Relaxed structures: Fm-3m Ag(111) on P63/mmc Lu(0001)

13 cells of Ag(111) on 9 of Lu(0001), with [4-1-3] along [11-20]; the film is strained by +0.9% and +0.9% in the plane and −0.5% along its normal. The learned potential PET-MAD placed the film on the substrate, for up to three pairs of terminations. DFT then relaxed up to 6 Å on each side of the interface, with the rest of the substrate held and the rest of the film rigid, and the same atoms of each slab alone.

The interface (Ag65Lu45), relaxed in r2SCAN+rVV10:
110
Lattice="10.4995 0 0 -5.2497 9.0928 0 0 0 35.84" pbc="T T F"
Lu 1.747 1 6.618
Lu 5.247 1 6.618
Lu 8.747 1 6.618
Lu -0.003 4.031 6.618
Lu 3.497 4.031 6.618
Lu 6.997 4.031 6.618
Lu -1.753 7.061 6.618
Lu 1.747 7.061 6.618
Lu 5.247 7.061 6.618
Lu -0.003 2.021 9.243
Lu 3.497 2.021 9.243
Lu 6.997 2.021 9.243
Lu -1.752 5.052 9.243
Lu 1.747 5.052 9.243
Lu 5.247 5.052 9.243
Lu -3.502 8.083 9.243
Lu -0.003 8.083 9.243
Lu 3.497 8.083 9.243
Lu 1.75 1.01 11.957
Lu 5.25 1.01 11.957
Lu 8.75 1.01 11.957
Lu 0 4.041 11.957
Lu 3.5 4.041 11.957
Lu 7 4.041 11.957
Lu -1.75 7.072 11.957
Lu 1.75 7.072 11.957
Lu 5.25 7.072 11.957
Lu 3.486 2.028 14.646
Lu 5.258 5.068 14.649
Lu 0.008 2.028 14.672
Lu 6.991 2.049 14.666
Lu -1.738 5.052 14.652
Lu 1.738 5.079 14.654
Lu -3.518 8.089 14.659
Lu -0.004 8.114 14.653
Lu 3.481 8.087 14.675
Lu 8.744 1.014 17.34
Lu 3.502 4.045 17.321
Lu -1.747 7.065 17.349
Lu 1.801 0.958 17.427
Lu 5.217 1.069 17.411
Lu 0.072 4.027 17.42
Lu 7.027 4.104 17.435
Lu 5.216 7.019 17.422
Lu 1.679 7.064 17.452
Ag 3.737 2.377 19.765
Ag -1.349 3.798 19.844
Ag 1.962 4.698 19.763
Ag 4.862 5.058 19.761
Ag -3.057 6.024 19.791
Ag -0.19 6.432 19.785
Ag -4.738 8.365 19.848
Ag -1.959 8.732 19.777
Ag 0.909 9.023 19.824
Ag 0.902 2.102 19.858
Ag 6.513 2.721 19.851
Ag 3.163 7.283 19.859
Ag 8.779 1.005 20.078
Ag 1.587 0.162 22.23
Ag 4.39 0.78 22.172
Ag 2.337 2.922 22.205
Ag 5.131 3.575 22.203
Ag 7.897 4.314 22.242
Ag 0.285 4.962 22.182
Ag 3.161 5.668 22.203
Ag 5.948 6.421 22.183
Ag -1.712 7.09 22.197
Ag 1.143 7.699 22.229
Ag 7.145 1.455 22.289
Ag -0.512 2.239 22.289
Ag 3.992 8.477 22.29
Ag -0.082 0.564 24.556
Ag 2.745 1.263 24.556
Ag 5.571 1.963 24.556
Ag 8.398 2.662 24.556
Ag 0.725 3.362 24.556
Ag 3.552 4.061 24.556
Ag 6.379 4.761 24.556
Ag -1.294 5.46 24.556
Ag 1.533 6.16 24.556
Ag 4.36 6.859 24.556
Ag -3.313 7.558 24.556
Ag -0.486 8.258 24.556
Ag 2.341 8.957 24.556
Ag 5.979 0.33 26.891
Ag 8.806 1.029 26.891
Ag 1.133 1.729 26.891
Ag 3.96 2.428 26.891
Ag 6.787 3.128 26.891
Ag -0.886 3.827 26.891
Ag 1.941 4.527 26.891
Ag 4.768 5.226 26.891
Ag -2.905 5.925 26.891
Ag -0.078 6.625 26.891
Ag 2.749 7.324 26.891
Ag 5.575 8.024 26.891
Ag -2.097 8.723 26.891
Ag 1.535 0.098 29.234
Ag 4.362 0.798 29.234
Ag 7.189 1.497 29.234
Ag -0.484 2.197 29.234
Ag 2.343 2.896 29.234
Ag 5.17 3.595 29.234
Ag 7.996 4.295 29.234
Ag 0.324 4.994 29.234
Ag 3.15 5.694 29.234
Ag 5.977 6.393 29.234
Ag -1.696 7.093 29.234
Ag 1.131 7.792 29.234
Ag 3.958 8.492 29.234

The strained slab of Fm-3m Ag(111) alone (Ag65), relaxed in r2SCAN+rVV10:
65
Lattice="10.4995 0 0 -5.2497 9.0928 0 0 0 22.4" pbc="T T F"
Ag 5.952 0.318 6.527
Ag 8.78 1.016 6.526
Ag 1.108 1.718 6.529
Ag 3.934 2.42 6.527
Ag 6.762 3.114 6.534
Ag -0.91 3.814 6.529
Ag 1.915 4.517 6.526
Ag 4.741 5.217 6.529
Ag -2.93 5.913 6.528
Ag -0.106 6.612 6.526
Ag 2.718 7.314 6.527
Ag 5.551 8.013 6.527
Ag -2.122 8.712 6.525
Ag 1.508 0.085 8.869
Ag 4.333 0.784 8.869
Ag 7.161 1.481 8.871
Ag -0.511 2.182 8.87
Ag 2.315 2.884 8.87
Ag 5.143 3.581 8.87
Ag 7.967 4.281 8.87
Ag 0.295 4.979 8.87
Ag 3.123 5.681 8.869
Ag 5.95 6.38 8.871
Ag -1.725 7.078 8.869
Ag 1.102 7.777 8.87
Ag 3.93 8.476 8.869
Ag -0.11 0.551 11.197
Ag 2.717 1.25 11.197
Ag 5.544 1.95 11.197
Ag 8.371 2.649 11.197
Ag 0.698 3.349 11.197
Ag 3.525 4.048 11.197
Ag 6.352 4.747 11.197
Ag -1.321 5.447 11.197
Ag 1.506 6.146 11.197
Ag 4.333 6.846 11.197
Ag -3.34 7.545 11.197
Ag -0.513 8.245 11.197
Ag 2.313 8.944 11.197
Ag 5.952 0.317 13.532
Ag 8.779 1.016 13.532
Ag 1.106 1.716 13.532
Ag 3.933 2.415 13.532
Ag 6.759 3.115 13.532
Ag -0.913 3.814 13.532
Ag 1.914 4.513 13.532
Ag 4.74 5.213 13.532
Ag -2.932 5.912 13.532
Ag -0.106 6.612 13.532
Ag 2.721 7.311 13.532
Ag 5.548 8.011 13.532
Ag -2.125 8.71 13.532
Ag 1.508 0.085 15.875
Ag 4.334 0.784 15.875
Ag 7.161 1.484 15.875
Ag -0.511 2.183 15.875
Ag 2.315 2.883 15.875
Ag 5.142 3.582 15.875
Ag 7.969 4.282 15.875
Ag 0.296 4.981 15.875
Ag 3.123 5.681 15.875
Ag 5.95 6.38 15.875
Ag -1.723 7.08 15.875
Ag 1.104 7.779 15.875
Ag 3.931 8.478 15.875
